Relaxed structures from a DFT study of interstitial H near the interface of SiO2 on Si0.75Ge0.25(001) strained to Si

They can include metastable forms and reference structures, such as a clean host or a free molecule. Learned potentials proposed many of the starting structures, and made any amorphous part.

A periodic cell (Ge20H7O69Si113, charge -1), relaxed in r2SCAN:
209
Lattice="10.8886 0 0 0 10.8886 0 0.5327 0.1803 30.2467" pbc="T T T"
O 2.922 8.216 0.198
O 8.343 2.682 0.26
Si 1.787 7.074 0.56
Si 1.305 1.275 0.71
Si 4.43 4.139 0.659
Si 7.496 7.36 0.744
Si 9.179 9.076 0.725
Si 4.01 9.351 0.66
Si 7.255 1.558 0.751
Si 9.491 3.755 0.768
Si 2.877 5.435 1.899
Si 8.382 5.506 1.915
Si 0.148 8.159 1.891
Si 5.643 8.207 1.948
Si 2.852 0.042 1.978
Si 5.714 2.773 2.055
Si 8.321 10.835 2.065
Si 0.081 2.62 2.164
Si 4.24 1.412 3.324
Si 1.537 4.073 3.319
Si 4.264 6.791 3.282
Si 9.74 6.801 3.332
Si 1.49 9.522 3.31
Si 7.052 4.16 3.375
Si 6.901 9.552 3.409
Si 9.641 1.278 3.489
Si 2.901 8.175 4.65
Si 2.905 2.762 4.713
Ge 0.164 5.414 4.743
Ge 5.587 5.444 4.742
Si 8.345 8.178 4.693
Si 8.344 2.753 4.762
Ge 0.15 10.808 4.807
Ge 5.539 10.91 4.778
Ge 1.54 1.384 6.132
Si 4.225 4.083 6.149
Ge 1.561 6.833 6.119
Ge 6.988 6.841 6.14
Si 4.181 9.505 6.133
Ge 6.959 1.413 6.163
Si 9.69 4.059 6.166
Si 9.643 9.475 6.178
Si 0.151 2.72 7.543
Si 5.575 2.756 7.543
Si 2.894 5.447 7.531
Si 8.335 5.427 7.517
Si 0.143 8.152 7.524
Si 5.572 8.192 7.515
Si 2.867 10.873 7.524
Si 8.318 10.883 7.532
Si 4.207 1.382 8.864
Si 9.659 1.369 8.906
Si 1.537 4.066 8.882
Si 6.973 4.083 8.894
Si 4.228 6.832 8.901
Si 9.677 6.791 8.877
Si 1.501 9.513 8.882
Si 6.939 9.535 8.885
Si 8.314 8.161 10.213
Si 2.902 2.738 10.265
Si 8.32 2.743 10.286
Ge 5.592 5.438 10.284
Ge 11.025 5.399 10.265
Si 2.871 8.198 10.27
Ge 5.544 10.907 10.262
Ge 11.013 10.857 10.288
Si 9.611 9.472 11.641
Ge 1.548 1.371 11.674
Ge 6.908 1.414 11.698
Si 4.235 4.069 11.689
Si 9.673 4.063 11.7
Ge 1.53 6.791 11.67
Ge 6.992 6.831 11.693
Si 4.182 9.567 11.679
Si 11.052 2.716 13.046
Si 10.947 8.1 13.006
Si 5.568 8.234 12.995
Si 8.239 10.821 12.985
Si 2.925 5.429 13.067
Si 8.348 5.429 13.094
Si 2.871 10.903 13.131
Si 5.551 2.783 13.158
Si 9.618 1.288 14.253
Si 1.426 9.432 14.312
Si 1.564 4.056 14.408
Si 4.277 6.885 14.372
Si 6.891 9.525 14.426
Si 6.988 4.135 14.504
Si 9.655 6.798 14.502
Si 4.195 1.421 14.555
Si 10.903 10.748 15.591
Si 8.384 2.65 15.705
Si 2.807 8.156 15.698
Ge 11.098 5.406 15.82
Ge 5.776 5.739 15.845
Si 8.272 8.213 15.811
Si 3.032 2.971 15.943
Ge 5.59 10.919 15.898
O 1.076 0.88 16.316
Si 10.088 3.611 16.99
Si 4.212 4.601 17.082
Si 1.816 6.575 17.127
Si 3.959 9.62 17.078
Si 9.421 9.751 17.097
Si 7.304 1.161 17.154
O 2.329 2.62 17.446
Si 0.822 2 17.461
Ge 6.931 7.182 17.511
O 3.032 5.606 17.65
O 8.375 10.904 17.652
H 3.029 10.547 17.78
H 9.654 3.986 18.348
O 5.018 3.976 18.35
O 1.103 7.212 18.446
O 9.998 8.966 18.419
O 6.803 2.009 18.455
Si 5.319 8.572 18.607
O 0.34 1.21 18.788
Si 6.318 3.406 19.115
O 7.547 4.474 19.145
O 9.585 6.419 19.191
Si 10.629 7.673 19.178
Si 8.004 6.028 19.389
O 5.917 9.862 19.452
O 4.698 7.553 19.741
Si 10.925 1.236 20.375
O 5.843 3.119 20.614
O 9.328 1.179 20.706
O 11.027 8.139 20.672
O 0.672 2.601 20.926
O 4.635 0.805 21.013
O 7.736 6.327 20.972
Si 5.621 10.419 20.953
O 0.692 10.771 20.997
O 3.255 2.989 21.25
Si 4.52 7.679 21.356
Si 4.711 2.359 21.479
Si 10.91 9.435 21.637
O 7.024 10.904 21.558
O 1.575 4.969 21.658
O 3.002 7.277 21.729
Si 8.579 0.267 21.836
Si 1.781 3.353 21.827
O 4.907 9.205 21.767
O 9.327 9.72 21.86
O 5.484 6.664 22.144
Si 6.982 6.132 22.407
Si 2.313 6.08 22.581
O 6.957 4.582 22.89
O 5.212 2.534 23.006
O 0.736 9.151 23.043
O 8.721 1 23.256
O 1.536 2.815 23.323
O 3.463 5.265 23.371
O 7.636 7.04 23.572
O 1.317 6.694 23.681
Si 6.186 3.52 23.86
H 1.935 3.232 24.097
Si 0.611 8.043 24.218
O 9.968 7.694 24.485
Si 8.083 1.221 24.722
O 7.206 2.583 24.685
O 5.296 4.354 24.919
Si 3.878 5.127 24.927
Si 8.508 7.221 24.934
O 7.161 10.813 25.096
O 1.29 8.607 25.548
O 2.691 4.245 25.578
O 4.037 6.596 25.57
O 9.32 1.407 25.738
O 8.546 5.786 25.684
O 7.929 8.399 25.897
O 5.413 8.853 25.935
H 2.765 10.607 26.013
Si 6.852 9.591 26.13
O 0.703 2.742 26.399
Si 4.52 7.693 26.662
Si 2.107 9.463 26.653
Si 10.112 2.261 26.869
Si 1.913 3.707 26.919
O 9.22 3.584 27.158
Si 8.907 5.185 27.164
O 3.233 8.458 27.277
O 3.01 2.741 27.649
O 6.881 10.269 27.607
O 5.216 4.214 27.672
O 10.139 6.031 27.729
O 1.443 4.925 27.793
O 5.383 6.888 27.78
O 1.086 10.015 27.779
O 5.275 1.502 27.979
O 10.307 1.216 28.106
O 7.56 5.371 28.051
Si 4.483 2.889 28.275
Si 5.99 5.487 28.34
Si 6.119 0.308 28.697
Si 11.003 10.81 28.798
Si 11.304 5.747 28.921
O 1.785 6.614 29.43
O 9.911 9.768 29.403
H 7.704 7.331 29.564
O 5.13 10.241 29.552
O 7.203 1.01 29.659
O 10.933 4.336 29.745
O 4.416 3.157 29.877
H 10.46 6.635 29.905
H 2.387 2.389 29.981
O 5.76 5.407 29.954
O 0.942 0.373 30.111

A periodic cell (Ge20H7O69Si113, net moment 1 μB), relaxed in r2SCAN:
209
Lattice="10.8886 0 0 0 10.8886 0 0.5327 0.1803 30.2467" pbc="T T T"
O 2.826 8.197 0.154
O 8.342 2.705 0.251
Si 4.418 4.114 0.635
Si 1.669 7.1 0.597
Si 3.947 9.32 0.628
Si 1.299 1.298 0.727
Si 7.263 1.562 0.762
Si 9.457 3.775 0.842
Si 7.471 7.382 0.759
Si 9.163 9.108 0.758
Si 2.826 5.413 1.846
Si 5.595 8.204 1.94
Si 2.841 0.042 1.973
Si 8.336 5.525 1.965
Si 0.113 8.202 1.972
Si 5.697 2.769 2.053
Si 8.303 10.851 2.101
Si 0.057 2.613 2.194
Si 4.229 1.405 3.327
Si 1.515 4.076 3.325
Si 4.218 6.776 3.257
Si 1.485 9.555 3.346
Si 7.014 4.151 3.396
Si 9.713 6.806 3.378
Si 6.862 9.551 3.41
Si 9.623 1.277 3.527
Si 2.889 2.761 4.712
Ge 5.546 5.447 4.742
Si 2.884 8.172 4.654
Si 8.308 8.187 4.711
Si 8.322 2.757 4.784
Ge 0.152 5.414 4.765
Ge 0.137 10.819 4.844
Ge 5.52 10.912 4.791
Ge 1.548 6.837 6.132
Ge 6.955 6.84 6.146
Si 4.166 9.501 6.142
Ge 1.531 1.396 6.152
Ge 6.941 1.411 6.179
Si 4.203 4.079 6.157
Si 9.674 4.06 6.182
Si 9.62 9.476 6.193
Si 2.88 5.447 7.542
Si 8.313 5.43 7.523
Si 5.554 8.194 7.529
Si 11.014 8.153 7.534
Si 2.854 10.873 7.533
Si 8.303 10.886 7.547
Si 0.137 2.725 7.559
Si 5.558 2.757 7.552
Si 4.194 1.38 8.873
Si 9.648 1.369 8.919
Si 1.524 4.07 8.895
Si 6.958 4.084 8.902
Si 4.214 6.83 8.911
Si 9.661 6.79 8.884
Si 1.486 9.515 8.89
Si 6.925 9.535 8.896
Si 8.303 8.162 10.222
Si 2.89 2.738 10.273
Si 8.308 2.745 10.294
Ge 5.581 5.438 10.293
Ge 11.012 5.402 10.274
Si 2.858 8.199 10.277
Ge 5.533 10.909 10.272
Ge 11.003 10.859 10.299
Si 9.602 9.472 11.648
Ge 1.54 1.371 11.683
Ge 6.898 1.415 11.705
Si 4.226 4.067 11.696
Si 9.663 4.062 11.707
Ge 1.52 6.792 11.676
Ge 6.984 6.831 11.7
Si 4.172 9.566 11.685
Si 10.942 8.102 13.01
Si 5.562 8.235 13
Si 8.23 10.822 12.99
Si 11.044 2.717 13.052
Si 2.917 5.431 13.071
Si 8.341 5.43 13.1
Si 2.864 10.903 13.138
Si 5.542 2.781 13.165
Si 9.611 1.287 14.255
Si 1.424 9.43 14.318
Si 1.56 4.056 14.411
Si 4.273 6.885 14.374
Si 6.884 9.527 14.432
Si 6.981 4.134 14.507
Si 9.652 6.799 14.502
Si 4.189 1.418 14.564
Si 10.901 10.75 15.591
Si 8.377 2.65 15.706
Si 2.809 8.158 15.703
Ge 11.095 5.41 15.821
Ge 5.773 5.739 15.845
Si 8.275 8.218 15.807
Si 3.029 2.972 15.948
Ge 5.583 10.915 15.909
O 1.077 0.887 16.303
Si 10.081 3.617 16.985
Si 4.211 4.601 17.085
Si 1.818 6.575 17.126
Si 3.959 9.611 17.098
Si 9.422 9.755 17.1
Si 7.302 1.159 17.156
Si 0.814 2.006 17.447
O 2.321 2.624 17.449
Ge 6.94 7.18 17.502
O 3.031 5.606 17.654
O 8.373 10.903 17.656
H 3.029 10.537 17.802
H 9.654 3.984 18.347
O 5.019 3.976 18.353
O 1.11 7.217 18.443
O 9.998 8.968 18.422
O 6.803 2.007 18.46
Si 5.341 8.566 18.616
O 11.204 1.212 18.767
Si 6.321 3.407 19.113
O 7.551 4.473 19.145
O 9.595 6.418 19.189
Si 10.636 7.674 19.173
Si 8.013 6.027 19.374
O 5.936 9.86 19.459
O 4.757 7.537 19.765
Si 10.921 1.247 20.355
O 5.846 3.12 20.615
O 9.331 1.191 20.719
O 11.044 8.142 20.667
O 0.671 2.619 20.892
O 4.643 0.801 21.015
O 7.744 6.331 20.96
Si 5.638 10.421 20.956
O 0.701 10.787 20.974
O 3.257 2.99 21.241
Si 4.564 7.678 21.373
Si 4.712 2.356 21.469
O 1.583 4.984 21.639
Si 10.932 9.448 21.615
O 7.036 10.91 21.575
O 3.039 7.28 21.73
Si 8.594 0.265 21.84
Si 1.779 3.364 21.793
O 4.935 9.207 21.782
O 9.35 9.722 21.86
O 5.522 6.678 22.197
Si 7.019 6.111 22.398
Si 2.326 6.088 22.56
O 6.991 4.551 22.856
O 5.206 2.535 23.003
O 0.784 9.178 23.016
O 8.743 0.974 23.277
O 1.516 2.834 23.294
O 3.47 5.256 23.35
O 7.719 6.959 23.585
O 1.342 6.711 23.674
Si 6.208 3.508 23.83
H 1.973 3.238 24.039
Si 0.662 8.082 24.192
O 10.014 7.766 24.49
Si 8.092 1.214 24.728
O 7.213 2.573 24.68
O 5.349 4.38 24.892
Si 3.923 5.127 24.885
Si 8.58 7.222 24.928
O 7.178 10.813 25.139
O 2.758 4.203 25.546
O 1.356 8.643 25.522
O 4.039 6.582 25.564
O 8.733 5.824 25.748
O 9.323 1.433 25.753
O 7.911 8.361 25.873
O 5.41 8.854 25.953
Si 6.864 9.568 26.14
H 2.854 10.602 26.08
O 0.758 2.7 26.39
Si 4.533 7.673 26.656
Si 2.154 9.457 26.669
Si 2.039 3.571 26.848
Si 10.155 2.242 26.871
O 9.346 3.611 27.209
Si 8.968 5.192 27.221
O 3.237 8.404 27.299
H 9.961 8.493 27.269
O 3.118 2.62 27.582
O 5.281 4.169 27.65
O 6.928 10.191 27.642
O 1.641 4.793 27.818
O 5.402 6.851 27.761
O 1.128 10.009 27.796
O 10.184 6.015 27.936
O 5.383 1.46 27.966
O 10.35 1.209 28.111
O 7.6 5.371 28.054
Si 4.573 2.83 28.25
Si 6.018 5.46 28.327
Si 6.163 0.243 28.716
Si 0.59 5.533 28.793
Si 11.037 10.799 28.812
O 9.936 9.774 29.43
O 1.382 6.745 29.513
O 5.109 10.208 29.533
H 7.724 7.331 29.569
O 7.233 0.941 29.699
O 4.436 3.122 29.839
O 10.939 4.453 29.858
O 5.766 5.378 29.934
H 2.359 2.437 30
O 0.969 0.379 30.118

A periodic cell (Ge20H7O69Si113, net moment 1 μB), relaxed in r2SCAN:
209
Lattice="10.8886 0 0 0 10.8886 0 0.5327 0.1803 30.2467" pbc="T T T"
O 2.866 8.229 0.135
O 8.406 2.775 0.213
Si 1.307 1.295 0.714
Si 7.325 1.624 0.749
Si 4.438 4.081 0.653
Si 3.992 9.356 0.671
Si 1.779 7.163 0.762
Si 7.468 7.384 0.785
Si 9.135 9.108 0.756
Si 9.473 3.838 0.915
Si 2.862 5.382 1.869
Si 2.847 0.058 1.978
Si 8.317 5.543 2.016
Si 0.076 8.211 1.97
Si 5.606 8.219 1.966
Si 5.73 2.769 2.058
Si 8.316 10.873 2.08
Si 0.074 2.609 2.186
Si 4.243 1.417 3.326
Si 1.523 4.064 3.332
Si 4.22 6.796 3.27
Si 1.494 9.55 3.335
Si 7.011 4.156 3.425
Si 9.709 6.818 3.402
Si 6.885 9.573 3.412
Si 9.623 1.29 3.524
Si 2.906 2.768 4.709
Si 2.879 8.174 4.651
Si 8.318 8.21 4.71
Si 8.323 2.762 4.783
Ge 0.155 5.41 4.765
Ge 5.54 5.451 4.757
Ge 0.133 10.821 4.832
Ge 5.522 10.913 4.789
Ge 1.538 1.398 6.141
Ge 1.549 6.839 6.135
Ge 6.963 6.855 6.144
Si 4.164 9.5 6.137
Ge 6.942 1.416 6.179
Si 4.2 4.084 6.17
Si 9.673 4.059 6.184
Si 9.623 9.486 6.197
Si 0.137 2.722 7.549
Si 5.555 2.76 7.55
Si 2.875 5.446 7.543
Si 8.311 5.432 7.514
Si 5.549 8.196 7.522
Si 11.01 8.155 7.528
Si 2.854 10.871 7.524
Si 8.301 10.889 7.544
Si 4.19 1.382 8.865
Si 9.645 1.373 8.911
Si 1.519 4.066 8.889
Si 6.958 4.086 8.894
Si 4.21 6.833 8.905
Si 9.654 6.794 8.876
Si 1.486 9.514 8.88
Si 6.922 9.536 8.888
Si 8.296 8.161 10.214
Si 2.884 2.736 10.265
Si 8.304 2.747 10.286
Ge 5.575 5.436 10.285
Ge 11.003 5.4 10.263
Si 2.853 8.2 10.269
Ge 5.526 10.907 10.263
Ge 10.997 10.857 10.288
Si 9.596 9.472 11.64
Ge 1.533 1.369 11.675
Ge 6.892 1.415 11.696
Si 4.219 4.065 11.689
Si 9.656 4.063 11.701
Ge 1.514 6.79 11.666
Ge 6.976 6.831 11.692
Si 4.165 9.567 11.679
Si 11.037 2.716 13.043
Si 10.934 8.101 13.001
Si 5.553 8.233 12.992
Si 8.223 10.821 12.981
Si 2.909 5.428 13.062
Si 8.332 5.428 13.091
Si 2.856 10.901 13.13
Si 5.532 2.778 13.157
Si 9.603 1.287 14.246
Si 1.415 9.429 14.31
Si 1.552 4.054 14.403
Si 4.262 6.885 14.366
Si 6.874 9.527 14.422
Si 6.972 4.131 14.496
Si 9.643 6.799 14.492
Si 4.179 1.416 14.558
Si 10.89 10.747 15.581
Si 8.366 2.647 15.696
Si 2.8 8.156 15.697
Ge 11.087 5.411 15.808
Ge 5.761 5.734 15.835
Si 8.264 8.216 15.797
Si 3.017 2.969 15.943
Ge 5.573 10.912 15.903
O 1.064 0.876 16.309
Si 10.068 3.621 16.97
Si 7.293 1.157 17.148
Si 4.2 4.599 17.077
Si 1.81 6.571 17.116
Si 3.95 9.608 17.097
Si 9.409 9.752 17.088
Si 0.796 2.009 17.436
O 2.306 2.622 17.446
Ge 6.926 7.179 17.491
O 3.023 5.604 17.651
O 8.363 10.902 17.653
H 3.022 10.531 17.808
O 5.009 3.976 18.349
H 9.647 3.984 18.336
O 1.1 7.211 18.437
O 9.988 8.968 18.414
O 6.795 2.003 18.456
Si 5.334 8.564 18.615
O 11.173 1.23 18.764
Si 6.315 3.407 19.1
O 7.544 4.472 19.141
O 9.583 6.418 19.19
Si 10.625 7.672 19.158
Si 7.999 6.029 19.359
O 5.93 9.859 19.462
O 4.759 7.539 19.778
Si 10.897 1.262 20.348
O 5.842 3.125 20.608
O 9.312 1.214 20.738
O 11.035 8.142 20.655
O 0.655 2.628 20.891
O 7.722 6.333 20.95
Si 5.621 10.431 20.949
O 4.621 0.809 21.002
O 0.675 10.797 20.961
O 3.247 3.007 21.226
Si 4.699 2.365 21.449
Si 4.562 7.691 21.382
O 1.573 4.997 21.63
Si 10.904 9.454 21.587
O 7.011 10.936 21.581
O 3.034 7.297 21.742
Si 8.572 0.268 21.839
Si 1.769 3.375 21.778
O 4.922 9.224 21.789
O 9.319 9.719 21.826
O 5.52 6.703 22.227
Si 7.016 6.122 22.393
Si 2.306 6.104 22.552
O 6.981 4.565 22.865
O 5.184 2.546 22.99
O 0.742 9.194 23
O 8.73 0.933 23.299
O 1.516 2.85 23.285
O 3.445 5.278 23.358
O 7.753 6.968 23.568
O 1.299 6.72 23.655
Si 6.192 3.508 23.817
H 1.978 3.264 24.021
Si 0.648 8.103 24.176
O 10.014 7.822 24.574
Si 8.062 1.2 24.736
O 7.188 2.56 24.666
O 5.333 4.373 24.888
Si 3.917 5.132 24.882
Si 8.572 7.236 24.933
O 7.146 10.801 25.166
O 1.414 8.67 25.47
O 2.743 4.227 25.555
O 4.052 6.583 25.574
O 8.743 5.823 25.732
O 9.287 1.445 25.768
O 7.858 8.337 25.893
O 5.355 8.881 26.071
Si 6.842 9.568 26.187
H 2.96 10.545 26.201
O 0.765 2.67 26.37
Si 4.516 7.641 26.706
Si 2.148 9.429 26.684
Si 2.045 3.537 26.833
Si 10.157 2.232 26.868
O 9.399 3.632 27.226
Si 8.975 5.2 27.205
O 3.139 8.272 27.364
O 3.136 2.608 27.561
O 5.303 4.152 27.651
O 6.968 10.199 27.676
O 1.617 4.742 27.833
O 5.375 6.821 27.807
O 1.075 9.944 27.773
O 10.202 6.05 27.904
O 5.391 1.446 27.959
O 7.612 5.38 28.038
O 10.366 1.199 28.1
Si 4.587 2.815 28.252
Si 6.034 5.434 28.35
H 2.097 7.31 28.618
Si 6.205 0.269 28.741
Si 0.583 5.54 28.756
Si 11.029 10.78 28.814
O 1.562 6.846 29.316
O 9.929 9.756 29.415
H 7.7 7.302 29.603
O 5.164 10.234 29.57
O 7.279 1.025 29.671
O 4.432 3.114 29.834
O 5.798 5.339 29.949
H 2.339 2.434 29.969
O 11.002 4.717 30.021
O 1.004 0.355 30.086

A periodic cell (Ge20H7O69Si113, charge -1), relaxed in r2SCAN:
209
Lattice="10.8886 0 0 0 10.8886 0 0.5327 0.1803 30.2467" pbc="T T T"
O 8.33 2.72 0.245
O 2.844 8.199 0.17
Si 9.233 8.792 0.538
Si 4.429 4.093 0.647
Si 1.703 7.084 0.614
Si 1.282 1.303 0.731
Si 3.938 9.333 0.667
Si 7.29 1.544 0.785
Si 9.429 3.795 0.847
Si 7.351 7.365 0.837
Si 2.839 5.396 1.856
Si 2.817 0.052 1.99
Si 8.297 5.522 1.981
Si 0.125 8.181 1.973
Si 5.53 8.218 2.015
Si 8.388 10.768 1.969
Si 5.708 2.751 2.061
Si 10.905 2.603 2.192
Si 4.229 1.4 3.335
Si 1.504 4.053 3.316
Si 4.177 6.773 3.301
Si 7 4.145 3.415
Si 9.711 6.799 3.356
Si 1.464 9.547 3.356
Si 6.908 9.582 3.365
Si 9.554 1.249 3.484
Si 2.883 2.754 4.714
Si 2.854 8.172 4.682
Si 8.313 8.191 4.685
Si 8.313 2.745 4.786
Ge 0.136 5.394 4.753
Ge 5.534 5.447 4.756
Ge 0.101 10.834 4.823
Ge 5.543 10.898 4.773
Ge 1.512 1.389 6.142
Ge 1.515 6.827 6.138
Ge 6.959 6.849 6.134
Si 4.171 9.502 6.134
Ge 6.927 1.41 6.182
Si 9.665 4.049 6.182
Si 4.188 4.08 6.163
Si 9.609 9.478 6.184
Si 2.863 5.448 7.543
Si 8.308 5.431 7.516
Si 5.553 8.193 7.524
Si 10.994 8.155 7.536
Si 2.848 10.872 7.521
Si 8.292 10.884 7.545
Si 11.017 2.72 7.56
Si 5.545 2.757 7.555
Si 4.18 1.38 8.871
Si 9.64 1.365 8.917
Si 1.513 4.067 8.897
Si 6.952 4.085 8.897
Si 4.208 6.831 8.906
Si 9.646 6.792 8.886
Si 1.482 9.512 8.883
Si 6.918 9.534 8.896
Si 8.293 8.162 10.225
Si 2.882 2.738 10.274
Si 8.302 2.747 10.291
Ge 5.575 5.439 10.29
Ge 11.002 5.403 10.272
Si 2.853 8.2 10.273
Ge 5.523 10.91 10.269
Ge 10.999 10.857 10.296
Si 9.597 9.473 11.647
Ge 1.532 1.371 11.683
Ge 6.89 1.418 11.701
Si 4.219 4.069 11.695
Si 9.656 4.064 11.707
Ge 1.514 6.793 11.672
Ge 6.974 6.832 11.702
Si 4.165 9.568 11.685
Si 10.938 8.105 13.009
Si 5.555 8.239 13.002
Si 8.224 10.826 12.987
Si 11.039 2.72 13.052
Si 2.912 5.434 13.07
Si 8.335 5.433 13.1
Si 2.858 10.906 13.138
Si 5.536 2.784 13.164
Si 9.605 1.291 14.254
Si 1.417 9.434 14.319
Si 1.555 4.061 14.412
Si 4.266 6.889 14.376
Si 6.879 9.533 14.431
Si 6.976 4.137 14.508
Si 9.647 6.803 14.501
Si 4.183 1.423 14.565
Si 10.896 10.756 15.59
Si 8.373 2.654 15.705
Si 2.804 8.163 15.705
Ge 11.091 5.417 15.822
Ge 5.769 5.745 15.848
Si 8.272 8.225 15.806
Si 3.025 2.978 15.95
Ge 5.579 10.923 15.911
O 1.072 0.892 16.306
Si 10.075 3.624 16.985
Si 4.208 4.607 17.088
Si 1.816 6.58 17.127
Si 3.954 9.618 17.099
Si 9.418 9.762 17.098
Si 7.299 1.167 17.157
Si 0.808 2.013 17.446
O 2.316 2.63 17.453
Ge 6.937 7.191 17.503
O 3.028 5.61 17.66
O 8.368 10.91 17.66
H 3.026 10.542 17.809
H 9.65 3.987 18.349
O 5.017 3.982 18.358
O 1.109 7.224 18.446
O 9.996 8.978 18.423
O 6.809 2.02 18.463
Si 5.34 8.577 18.615
O 11.197 1.22 18.768
Si 6.325 3.42 19.114
O 7.551 4.491 19.149
O 9.595 6.43 19.194
Si 10.636 7.685 19.174
Si 8.011 6.046 19.381
O 5.932 9.874 19.458
O 4.764 7.548 19.769
Si 10.927 1.256 20.357
O 5.86 3.135 20.619
O 9.34 1.203 20.734
O 11.046 8.153 20.667
O 0.686 2.625 20.887
O 4.658 0.817 21.026
O 7.748 6.352 20.968
Si 5.644 10.431 20.958
O 0.71 10.795 20.971
O 3.27 3 21.237
Si 4.568 7.69 21.377
Si 4.727 2.374 21.476
O 1.598 4.992 21.625
Si 10.944 9.458 21.619
O 7.048 10.908 21.571
O 3.043 7.293 21.727
Si 1.792 3.373 21.789
O 4.935 9.222 21.782
Si 8.601 0.274 21.854
O 9.364 9.735 21.873
O 5.528 6.696 22.203
Si 7.028 6.139 22.413
Si 2.332 6.096 22.555
O 7.007 4.579 22.867
O 5.217 2.564 23.008
O 0.807 9.186 23.012
O 8.732 0.986 23.287
O 1.529 2.845 23.288
O 3.476 5.273 23.348
O 7.72 7.002 23.593
O 1.329 6.709 23.653
Si 6.219 3.536 23.841
H 1.963 3.255 24.044
Si 0.675 8.086 24.189
O 10.023 7.794 24.481
Si 8.09 1.229 24.745
O 7.215 2.592 24.686
O 5.359 4.415 24.891
Si 3.927 5.152 24.889
Si 8.59 7.258 24.939
O 7.176 10.83 25.159
O 2.768 4.225 25.542
O 1.389 8.624 25.51
O 4.035 6.611 25.556
O 8.735 5.854 25.739
O 9.327 1.454 25.755
O 7.96 8.404 25.9
O 5.441 8.844 25.963
H 2.834 10.614 26.086
Si 6.88 9.584 26.171
O 0.772 2.718 26.319
Si 4.54 7.681 26.671
Si 2.144 9.461 26.676
Si 2.038 3.58 26.838
Si 10.179 2.28 26.85
O 9.375 3.652 27.177
Si 8.992 5.23 27.219
O 3.25 8.429 27.304
O 3.117 2.631 27.57
O 5.306 4.149 27.647
O 6.926 10.202 27.667
O 1.606 4.773 27.812
O 5.396 6.83 27.759
O 1.064 9.988 27.753
O 10.219 6.062 27.895
O 5.348 1.435 27.958
O 7.615 5.387 28.044
O 10.405 1.28 28.097
Si 4.572 2.822 28.251
Si 6.032 5.446 28.333
Si 6.155 0.254 28.744
Si 0.596 5.566 28.8
Si 11.026 10.831 28.794
O 9.854 9.908 29.385
O 1.515 6.702 29.484
O 5.125 10.208 29.573
O 7.205 1.003 29.695
H 7.557 7.293 29.66
O 4.436 3.112 29.838
O 10.894 4.516 29.866
O 5.773 5.349 29.933
O 1.053 0.373 30.047
H 10.157 7.668 30.039
H 2.358 2.485 30.056
